Relaxed structures: R-3m PtCoO2(0001) on P4/mbm Hf3Si2(100)

15 cells of PtCoO2(0001) on 4 of Hf3Si2(100), with [5-720] along [01-2]; the film is strained by −0.4% and −0.7% in the plane and +0.4% along its normal. The learned potential PET-MAD placed the film on the substrate, for up to three pairs of terminations. DFT then relaxed up to 6 Å on each side of the interface, with the rest of the substrate held and the rest of the film rigid, and the same atoms of each slab alone.

The interface (30 Co, 48 Hf, 60 O, 30 Pt and 32 Si atoms), relaxed in r2SCAN+rVV10:
200
Lattice="7.2888 6.9865 0 -7.2888 6.9865 0 0 0 38.4" pbc="T T F"
Si 0.001 2.727 6.878
Si -3.643 9.714 6.878
Si 0.001 9.714 6.878
Si 3.645 9.714 6.878
Hf -1.823 4.595 7.283
Hf 1.821 4.596 7.283
Hf -1.823 11.582 7.283
Hf 1.821 11.582 7.283
Hf -5.468 8.229 8.196
Hf -1.823 8.229 8.196
Hf 1.821 8.229 8.196
Hf 5.466 8.229 8.196
Si -3.645 6.122 8.529
Si 0 6.122 8.529
Si 3.644 6.122 8.529
Si 0 13.109 8.529
Hf -3.646 3.494 9.48
Hf -0.002 3.494 9.48
Hf 3.642 3.494 9.48
Hf -0.002 10.48 9.48
Si 0 0.864 10.272
Si -3.644 7.851 10.272
Si 0 7.851 10.272
Si 3.644 7.851 10.272
Hf -5.467 5.783 10.638
Hf -1.823 5.783 10.638
Hf 1.822 5.783 10.638
Hf 5.466 5.783 10.638
Hf -1.822 2.263 11.718
Hf 1.822 2.263 11.718
Hf -1.822 9.25 11.718
Hf 1.822 9.25 11.718
Si -3.644 4.357 12.053
Si 0 4.357 12.053
Si 3.644 4.357 12.053
Si 0 11.344 12.053
Hf 0 0 12.918
Hf -3.644 6.986 12.918
Hf 0 6.986 12.918
Hf 3.644 6.987 12.918
Si 0 2.629 13.782
Si -3.644 9.615 13.782
Si 0 9.615 13.782
Si 3.644 9.615 13.782
Hf -1.822 4.703 14.128
Hf 1.822 4.704 14.128
Hf -1.822 11.69 14.128
Hf 1.822 11.69 14.128
Hf -5.459 8.199 15.206
Hf -1.822 8.19 15.212
Hf 1.816 8.206 15.217
Hf 5.455 8.198 15.214
Si -3.649 6.104 15.539
Si 0.012 6.12 15.541
Si 3.639 6.123 15.546
Si -0.001 13.101 15.534
Hf 0.015 3.479 16.406
Hf -3.611 10.464 16.43
Hf -0.026 10.462 16.417
Hf 3.647 10.459 16.415
Si 0.005 0.857 17.291
Si -3.647 7.812 17.316
Si 0.003 7.855 17.333
Si 3.62 7.861 17.368
Hf -1.809 5.771 17.542
Hf -5.49 5.734 17.558
Hf 1.86 5.754 17.584
Hf 5.458 5.819 17.556
Hf 1.846 2.303 18.743
Hf -1.805 2.29 18.815
Si 0 4.301 18.947
Hf -1.892 9.201 18.888
Hf 1.808 9.316 18.873
Si -3.57 4.295 18.964
Si -0.199 11.315 19.042
Si 3.794 4.346 19.089
Hf 7.212 6.943 19.905
Hf 0.038 6.976 19.914
Hf -3.705 6.87 19.952
Hf 3.634 6.92 20.124
Pt 1.824 4.751 20.33
Pt 1.814 11.692 20.274
Pt -1.714 4.88 20.415
Pt 0.115 2.556 20.89
Pt 3.803 9.772 20.975
Pt -0.314 9.866 20.984
Pt -4.091 9.41 21.052
Pt 4.471 4.668 21.395
Pt 1.828 8.118 21.523
Pt -1.915 7.833 21.552
Pt -5.577 7.386 21.692
Pt 5.46 7.786 21.728
Pt -0.273 12.32 21.852
Pt -3.707 5.283 22.08
Pt 0.332 5.915 22.164
O 4.516 4.389 23.642
O -0.346 1.554 23.725
O 2.114 2.947 23.698
O -2.772 2.959 23.724
O 2.032 5.755 23.741
O 4.549 7.166 23.694
O -2.737 8.514 23.7
O 2.069 8.529 23.684
O -0.322 9.938 23.681
O 2.128 11.367 23.749
O -0.334 4.388 23.754
O -2.781 5.744 23.825
O -0.347 7.127 23.813
O -5.224 7.16 23.79
O -0.354 12.762 23.796
Co 2.896 4.346 24.648
Co -1.943 9.946 24.641
Co 0.493 2.955 24.666
Co -1.953 4.334 24.712
Co 5.306 5.76 24.694
Co -6.832 7.178 24.736
Co -1.965 7.161 24.743
Co 2.889 7.153 24.668
Co -4.376 8.57 24.691
Co 0.478 8.561 24.691
Co 5.33 8.56 24.698
Co 2.913 9.941 24.68
Co 0.475 11.331 24.694
Co 0.473 5.741 24.808
Co -4.402 5.753 24.779
O 1.29 1.576 25.68
O -1.131 2.954 25.677
O -3.578 4.334 25.695
O 1.31 4.328 25.685
O -1.164 5.743 25.714
O 3.698 5.757 25.659
O -3.583 7.173 25.701
O 1.3 7.17 25.695
O 6.122 7.153 25.689
O 3.705 8.538 25.667
O -1.145 8.57 25.676
O 1.285 9.949 25.666
O -3.554 9.961 25.653
O -1.159 11.337 25.663
O 1.259 12.737 25.698
Pt 1.282 1.565 27.683
Pt -1.147 2.963 27.683
Pt -3.577 4.36 27.683
Pt 1.282 4.36 27.683
Pt -6.006 5.757 27.683
Pt -1.147 5.757 27.683
Pt 3.712 5.757 27.683
Pt -3.577 7.154 27.683
Pt 1.282 7.154 27.683
Pt 6.142 7.154 27.683
Pt -1.147 8.552 27.683
Pt 3.712 8.552 27.683
Pt -3.577 9.949 27.683
Pt 1.282 9.949 27.683
Pt -1.147 11.346 27.683
O 1.284 1.57 29.652
O -1.145 2.967 29.652
O -3.575 4.364 29.652
O 1.284 4.364 29.652
O -6.004 5.762 29.652
O -1.145 5.762 29.652
O 3.714 5.762 29.652
O -3.575 7.159 29.652
O 1.284 7.159 29.652
O 6.144 7.159 29.652
O -1.145 8.556 29.652
O 3.714 8.556 29.652
O -3.575 9.953 29.652
O 1.284 9.953 29.652
O -1.145 11.351 29.652
Co -0.334 1.568 30.657
Co -2.764 2.965 30.657
Co 2.095 2.965 30.657
Co -0.335 4.362 30.657
Co 4.525 4.362 30.657
Co -2.764 5.759 30.657
Co 2.095 5.759 30.657
Co -5.194 7.157 30.657
Co -0.334 7.157 30.657
Co 4.525 7.157 30.657
Co -2.764 8.554 30.657
Co 2.095 8.554 30.657
Co -0.334 9.951 30.657
Co 2.095 11.349 30.657
Co -0.335 12.746 30.657
O 0.476 2.964 31.534
O -1.954 4.362 31.534
O 2.905 4.362 31.534
O -4.383 5.759 31.534
O 0.476 5.759 31.534
O 5.335 5.759 31.534
O -6.813 7.156 31.534
O -1.954 7.156 31.534
O 2.905 7.156 31.534
O -4.383 8.554 31.534
O 0.476 8.554 31.534
O 5.335 8.554 31.534
O -1.954 9.951 31.534
O 2.905 9.951 31.534
O 0.476 11.348 31.534

The strained slab of R-3m PtCoO2(0001) alone (30 Co, 60 O and 30 Pt atoms), relaxed in r2SCAN+rVV10:
120
Lattice="7.2888 6.9865 0 -7.2888 6.9865 0 0 0 23.04" pbc="T T F"
Pt -0.323 1.52 6.599
Pt -2.753 2.918 6.599
Pt 2.107 2.918 6.599
Pt -0.323 4.315 6.599
Pt -2.753 5.712 6.599
Pt 2.106 5.712 6.599
Pt -5.182 7.11 6.599
Pt -0.323 7.11 6.599
Pt 4.536 7.11 6.599
Pt -2.753 8.507 6.599
Pt 2.106 8.507 6.599
Pt -0.323 9.904 6.599
Pt -2.753 11.302 6.599
Pt 2.106 11.302 6.599
Pt -0.323 12.699 6.599
O -0.343 1.52 8.656
O -2.773 2.917 8.656
O 2.086 2.917 8.656
O -0.344 4.314 8.656
O -2.773 5.711 8.656
O 2.086 5.712 8.656
O -5.202 7.109 8.656
O -0.343 7.109 8.656
O 4.516 7.109 8.656
O -2.773 8.506 8.656
O 2.086 8.506 8.656
O -0.344 9.903 8.656
O -2.773 11.3 8.656
O 2.086 11.301 8.656
O -0.343 12.698 8.656
Co 0.468 2.917 9.626
Co -1.962 4.314 9.626
Co 2.897 4.314 9.626
Co -4.391 5.711 9.626
Co 0.468 5.711 9.626
Co 5.327 5.711 9.626
Co -6.821 7.109 9.626
Co -1.962 7.108 9.626
Co 2.898 7.108 9.626
Co -4.391 8.506 9.626
Co 0.468 8.506 9.626
Co 5.327 8.506 9.626
Co -1.962 9.903 9.626
Co 2.897 9.903 9.626
Co 0.468 11.3 9.626
O 1.279 1.519 10.605
O -1.15 2.916 10.605
O -3.58 4.314 10.605
O 1.279 4.314 10.605
O -1.15 5.711 10.605
O 3.709 5.711 10.605
O -3.58 7.108 10.605
O 1.279 7.109 10.605
O 6.138 7.108 10.605
O -1.15 8.505 10.605
O 3.709 8.506 10.605
O -3.58 9.903 10.605
O 1.279 9.903 10.605
O -1.15 11.3 10.605
O 1.279 12.698 10.605
Pt 1.28 1.521 12.61
Pt -1.15 2.919 12.61
Pt -3.579 4.316 12.61
Pt 1.28 4.316 12.61
Pt -1.15 5.713 12.61
Pt 3.709 5.713 12.61
Pt -3.579 7.11 12.61
Pt 1.28 7.11 12.61
Pt 6.139 7.111 12.61
Pt -1.15 8.508 12.61
Pt 3.709 8.508 12.61
Pt -3.579 9.905 12.61
Pt 1.28 9.905 12.61
Pt -1.15 11.302 12.61
Pt 1.28 12.7 12.61
O 1.282 1.526 14.579
O -1.148 2.923 14.579
O -3.578 4.32 14.579
O 1.282 4.32 14.579
O -1.148 5.718 14.579
O 3.711 5.718 14.579
O -3.578 7.115 14.579
O 1.282 7.115 14.579
O 6.141 7.115 14.579
O -1.148 8.512 14.579
O 3.711 8.512 14.579
O -3.578 9.909 14.579
O 1.282 9.909 14.579
O -1.148 11.307 14.579
O 1.282 12.704 14.579
Co -0.337 1.524 15.584
Co -2.767 2.921 15.584
Co 2.092 2.921 15.584
Co -0.337 4.318 15.584
Co -2.767 5.715 15.584
Co 2.092 5.715 15.584
Co -5.196 7.113 15.584
Co -0.337 7.113 15.584
Co 4.522 7.113 15.584
Co -2.767 8.51 15.584
Co 2.092 8.51 15.584
Co -0.337 9.907 15.584
Co -2.767 11.305 15.584
Co 2.092 11.305 15.584
Co -0.337 12.702 15.584
O 0.473 2.92 16.461
O -1.957 4.318 16.461
O 2.903 4.318 16.461
O -4.386 5.715 16.461
O 0.473 5.715 16.461
O 5.332 5.715 16.461
O -6.816 7.112 16.461
O -1.957 7.112 16.461
O 2.903 7.112 16.461
O -4.386 8.51 16.461
O 0.473 8.51 16.461
O 5.332 8.51 16.461
O -1.957 9.907 16.461
O 2.903 9.907 16.461
O 0.473 11.304 16.461

The interface (30 Co, 48 Hf, 60 O, 30 Pt and 32 Si atoms), relaxed in r2SCAN+rVV10:
200
Lattice="7.2888 6.9865 0 -7.2888 6.9865 0 0 0 38.4" pbc="T T F"
Hf -5.47 8.17 7.003
Hf -1.825 8.17 7.003
Hf 1.819 8.17 7.003
Hf 5.463 8.17 7.003
Si -3.647 6.174 7.243
Si -0.002 6.174 7.243
Si 3.642 6.174 7.243
Si -0.002 13.161 7.243
Hf -0.003 3.489 8.009
Hf -3.647 10.475 8.009
Hf -0.003 10.475 8.009
Hf 3.641 10.475 8.009
Si -0.002 0.877 8.959
Si -3.646 7.863 8.959
Si -0.002 7.863 8.959
Si 3.642 7.864 8.959
Hf -5.468 5.804 9.313
Hf -1.823 5.804 9.313
Hf 1.821 5.804 9.313
Hf 5.465 5.804 9.313
Hf -1.823 2.3 10.326
Hf 1.821 2.3 10.326
Hf -1.823 9.287 10.326
Hf 1.821 9.287 10.326
Si -3.645 4.351 10.686
Si -0.001 4.351 10.686
Si 3.644 4.351 10.686
Si -0.001 11.338 10.686
Hf -3.648 6.985 11.567
Hf -0.004 6.985 11.567
Hf 3.641 6.985 11.567
Hf 7.285 6.985 11.567
Si 0 2.629 12.408
Si -3.644 9.615 12.408
Si 0 9.615 12.408
Si 3.644 9.615 12.408
Hf -1.822 4.703 12.755
Hf 1.822 4.704 12.755
Hf -1.822 11.69 12.755
Hf 1.822 11.69 12.755
Hf -5.467 8.197 13.827
Hf -1.822 8.197 13.827
Hf 1.822 8.197 13.827
Hf 5.467 8.197 13.827
Si -3.644 6.122 14.173
Si 0 6.122 14.173
Si 3.644 6.122 14.173
Si 0 13.109 14.173
Hf 0.02 3.502 15.032
Hf 3.634 10.478 15.038
Hf 3.642 3.506 15.061
Hf 0.01 10.479 15.057
Si -0.007 0.864 15.885
Si 0.006 7.831 15.939
Si 3.623 7.846 15.929
Si -3.616 7.856 15.877
Hf -5.457 5.777 16.214
Hf -1.782 5.764 16.244
Hf 1.823 5.8 16.257
Hf 5.421 5.771 16.256
Hf -1.817 2.306 17.239
Hf -1.802 9.339 17.248
Hf 1.832 2.267 17.254
Hf 1.8 9.316 17.299
Si 0.066 4.349 17.635
Si -3.667 4.355 17.651
Si 0.019 11.388 17.658
Si 3.611 4.364 17.769
Hf -3.508 6.963 18.445
Hf 7.22 6.965 18.474
Hf 3.46 6.98 18.735
Hf 0.069 7.038 18.853
Si 0.018 2.558 19.277
Si 0.021 9.675 19.432
Si -3.258 9.427 19.502
Si 3.47 9.652 19.464
Hf -1.749 4.644 19.58
Hf -1.811 11.794 19.762
Hf 1.847 11.855 19.829
Pt -5.338 8.243 19.924
Hf 1.743 4.561 19.987
Pt 5.367 8.345 20.005
Pt -2.459 7.185 20.775
Pt 2.069 6.891 21.084
Pt -0.03 13.702 21.159
Pt -0.146 8.392 21.389
Pt -0.353 3.075 21.526
Pt -0.279 5.726 21.462
Pt 4.563 6.363 21.503
Pt 2.315 9.635 21.461
Pt -0.028 11.037 21.528
Pt -2.984 4.204 21.643
Pt -2.529 9.977 21.585
Pt -4.719 6.36 21.747
Pt 2.239 2.995 21.852
O -0.234 2.833 23.608
O 2.223 4.168 23.613
O -5.06 5.647 23.642
O -0.212 5.631 23.614
O 4.647 5.643 23.568
O -2.622 7.029 23.632
O 2.228 7.016 23.556
O 7.097 7.025 23.586
O -0.196 8.409 23.601
O 4.654 8.418 23.611
O 2.218 9.796 23.613
O -0.178 11.212 23.612
O -2.635 4.239 23.67
O -5.055 8.426 23.654
O -2.603 9.81 23.654
Co 3.044 5.627 24.542
Co 0.608 1.422 24.576
Co -1.836 2.811 24.591
Co -4.257 4.218 24.601
Co 0.601 4.222 24.583
Co -1.817 5.641 24.598
Co -4.231 7.034 24.612
Co 0.627 7.018 24.564
Co 5.468 7.035 24.559
Co -1.802 8.407 24.592
Co 3.047 8.398 24.559
Co -4.243 9.809 24.631
Co 0.614 9.804 24.584
Co -1.811 11.228 24.58
Co 0.6 12.63 24.581
O 1.432 5.616 25.545
O 3.847 7.01 25.545
O -1.013 1.426 25.555
O 1.414 2.828 25.567
O -1.005 4.228 25.566
O 3.866 4.246 25.557
O -3.436 5.618 25.572
O -5.874 7.029 25.564
O -0.988 7.021 25.563
O -3.415 8.418 25.577
O 1.423 8.408 25.553
O -0.999 9.829 25.562
O 3.839 9.803 25.563
O 1.414 11.213 25.559
O -1.007 12.619 25.551
Pt -1.006 1.434 27.561
Pt 1.424 2.831 27.561
Pt -1.006 4.228 27.561
Pt 3.853 4.228 27.561
Pt -3.435 5.626 27.561
Pt 1.424 5.626 27.561
Pt -5.865 7.023 27.561
Pt -1.006 7.023 27.561
Pt 3.853 7.023 27.561
Pt -3.435 8.42 27.561
Pt 1.424 8.42 27.561
Pt -1.006 9.817 27.561
Pt 3.853 9.817 27.561
Pt 1.424 11.215 27.561
Pt -1.006 12.612 27.561
O -1.004 1.438 29.531
O 1.426 2.835 29.531
O -1.004 4.233 29.531
O 3.855 4.233 29.531
O -3.433 5.63 29.531
O 1.426 5.63 29.531
O -5.863 7.027 29.531
O -1.004 7.027 29.531
O 3.855 7.027 29.531
O -3.433 8.425 29.531
O 1.426 8.425 29.531
O -1.004 9.822 29.531
O 3.855 9.822 29.531
O 1.426 11.219 29.531
O -1.004 12.616 29.531
Co -0.193 2.833 30.535
Co -2.623 4.231 30.535
Co 2.237 4.231 30.535
Co -5.052 5.628 30.535
Co -0.193 5.628 30.535
Co 4.666 5.628 30.535
Co -2.623 7.025 30.535
Co 2.237 7.025 30.535
Co 7.096 7.025 30.535
Co -5.052 8.422 30.535
Co -0.193 8.422 30.535
Co 4.666 8.422 30.535
Co -2.623 9.82 30.535
Co 2.236 9.82 30.535
Co -0.193 11.217 30.535
O 0.617 1.436 31.412
O -1.812 2.833 31.412
O -4.242 4.23 31.412
O 0.617 4.23 31.412
O -1.812 5.627 31.412
O 3.047 5.627 31.412
O -4.242 7.025 31.412
O 0.617 7.025 31.412
O 5.476 7.025 31.412
O -1.812 8.422 31.412
O 3.047 8.422 31.412
O -4.242 9.819 31.412
O 0.617 9.819 31.412
O -1.812 11.217 31.412
O 0.617 12.614 31.412

The interface (30 Co, 48 Hf, 60 O, 30 Pt and 32 Si atoms), relaxed in r2SCAN+rVV10:
200
Lattice="7.2888 6.9865 0 -7.2888 6.9865 0 0 0 38.4" pbc="T T F"
Hf -0.001 0.05 6.894
Hf -3.645 7.037 6.894
Hf -0.001 7.037 6.894
Hf 3.643 7.037 6.894
Si -0.001 2.673 7.642
Si -3.645 9.66 7.642
Si -0.001 9.66 7.642
Si 3.644 9.66 7.642
Hf -1.824 4.725 8.029
Hf 1.821 4.725 8.029
Hf -1.824 11.711 8.029
Hf 1.821 11.711 8.029
Hf -5.466 8.195 9.07
Hf -1.822 8.195 9.07
Hf 1.822 8.195 9.07
Hf 5.467 8.195 9.07
Si -3.644 6.121 9.418
Si 0 6.121 9.418
Si 3.645 6.121 9.418
Si 0 13.108 9.418
Hf -3.645 3.501 10.28
Hf -0.001 3.501 10.28
Hf 3.643 3.501 10.28
Hf -0.001 10.488 10.28
Si 0.001 0.863 11.15
Si -3.644 7.85 11.15
Si 0 7.85 11.15
Si 3.645 7.85 11.15
Hf -5.467 5.775 11.496
Hf -1.823 5.775 11.496
Hf 1.822 5.775 11.496
Hf 5.466 5.775 11.496
Hf -1.822 2.283 12.554
Hf 1.822 2.283 12.554
Hf -1.822 9.269 12.554
Hf 1.822 9.269 12.554
Si -3.644 4.357 12.9
Si 0 4.357 12.9
Si 3.644 4.357 12.9
Si 0 11.344 12.9
Hf 0 0 13.765
Hf -3.644 6.986 13.765
Hf 0 6.986 13.765
Hf 3.644 6.987 13.765
Si 0 2.629 14.629
Si -3.644 9.615 14.629
Si 0 9.615 14.629
Si 3.644 9.615 14.629
Hf -1.818 4.697 14.988
Hf 1.817 4.696 14.988
Hf -1.838 11.695 14.996
Hf 1.838 11.697 14.995
Hf -5.445 8.184 16.008
Hf -1.817 8.162 16.007
Hf 1.818 8.161 16.007
Hf 5.444 8.182 16.009
Si -3.611 6.102 16.404
Si -0.001 6.052 16.419
Si 3.61 6.099 16.403
Si 0.001 13.082 16.376
Hf 0.002 10.452 17.249
Hf -3.606 10.472 17.293
Hf 3.608 10.47 17.293
Hf -0.006 3.492 17.352
Si -0.001 0.87 17.975
Si -3.618 7.845 18.022
Si -0.003 7.763 17.959
Si 3.618 7.838 18.022
Hf -5.397 5.863 18.501
Hf 5.401 5.856 18.5
Hf -1.813 5.806 18.894
Hf 1.801 5.803 18.896
Hf -1.792 2.175 19.47
Hf 1.786 2.183 19.466
Hf -1.703 8.963 19.547
Hf 1.707 8.953 19.543
Si 0.009 11.324 19.627
Si -3.885 4.113 19.895
Si 3.876 4.119 19.895
Si -0.009 4.089 20.102
Pt -0.003 13.91 20.236
Pt -4.88 5.716 21.348
Pt 4.872 5.718 21.353
Pt -2.348 7.092 21.392
Pt 2.339 7.091 21.395
Pt -2.215 4.238 21.519
Pt 2.204 4.235 21.52
Pt -0.003 5.849 21.506
Pt -0.004 8.612 21.615
Pt -0.005 2.36 21.679
Pt -4.683 8.351 21.661
Pt 4.659 8.357 21.659
Pt -2.5 10.022 21.756
Pt 2.476 10.025 21.757
Pt -0.009 11.346 21.794
O -2.408 4.315 23.736
O 2.402 4.311 23.733
O -0.003 5.749 23.739
O -0.002 0.14 23.806
O -0.015 2.885 23.779
O -4.866 5.739 23.755
O 4.868 5.729 23.753
O -2.437 7.121 23.763
O 2.428 7.12 23.763
O -4.868 8.509 23.826
O -0.003 8.517 23.821
O 4.854 8.503 23.824
O -2.432 9.906 23.844
O 2.412 9.894 23.844
O -0.004 11.316 23.871
Co -1.625 2.921 24.749
Co -4.048 4.334 24.736
Co 0.803 4.324 24.721
Co -1.617 5.724 24.719
Co 3.239 5.721 24.713
Co -4.045 7.109 24.743
Co 0.813 7.111 24.74
Co 5.68 7.11 24.746
Co 0.799 1.514 24.765
Co -1.625 8.501 24.766
Co 3.235 8.497 24.769
Co -4.067 9.912 24.759
Co 0.804 9.907 24.797
Co -1.629 11.322 24.777
Co 0.817 12.727 24.76
O -0.817 1.529 25.737
O 1.606 2.941 25.726
O -0.807 4.325 25.713
O 4.032 4.331 25.724
O -3.227 5.714 25.715
O 1.62 5.706 25.709
O -5.659 7.122 25.736
O -0.81 7.103 25.725
O 4.044 7.095 25.725
O -3.247 8.514 25.735
O 1.619 8.496 25.74
O -0.822 9.909 25.748
O 4.05 9.919 25.729
O 1.639 11.317 25.738
O -0.807 12.712 25.739
Pt -0.812 1.525 27.729
Pt 1.618 2.922 27.729
Pt -0.812 4.32 27.729
Pt 4.047 4.32 27.729
Pt -3.241 5.717 27.729
Pt 1.618 5.717 27.729
Pt -5.671 7.114 27.729
Pt -0.812 7.114 27.729
Pt 4.047 7.114 27.729
Pt -3.241 8.511 27.729
Pt 1.618 8.511 27.729
Pt -0.812 9.909 27.729
Pt 4.047 9.909 27.729
Pt 1.618 11.306 27.729
Pt -0.812 12.703 27.729
O -0.81 1.529 29.698
O 1.62 2.927 29.698
O -0.81 4.324 29.698
O 4.049 4.324 29.698
O -3.239 5.721 29.698
O 1.62 5.721 29.698
O -5.669 7.119 29.698
O -0.81 7.119 29.698
O 4.049 7.119 29.698
O -3.24 8.516 29.698
O 1.62 8.516 29.698
O -0.81 9.913 29.698
O 4.049 9.913 29.698
O 1.62 11.31 29.698
O -0.81 12.708 29.698
Co 0.001 0.13 30.703
Co 0.001 2.925 30.703
Co -2.429 4.322 30.703
Co 2.43 4.322 30.703
Co -4.858 5.719 30.703
Co 0.001 5.719 30.703
Co 4.86 5.719 30.703
Co -2.429 7.117 30.703
Co 2.43 7.116 30.703
Co -4.858 8.514 30.703
Co 0.001 8.514 30.703
Co 4.86 8.514 30.703
Co -2.429 9.911 30.703
Co 2.43 9.911 30.703
Co 0.001 11.308 30.703
O 0.811 1.527 31.58
O -1.618 2.924 31.58
O -4.048 4.321 31.58
O 0.811 4.321 31.58
O -1.618 5.719 31.58
O 3.241 5.719 31.58
O -4.048 7.116 31.58
O 0.811 7.116 31.58
O 5.67 7.116 31.58
O -1.618 8.513 31.58
O 3.241 8.513 31.58
O -4.048 9.911 31.58
O 0.811 9.911 31.58
O -1.618 11.308 31.58
O 0.811 12.705 31.58
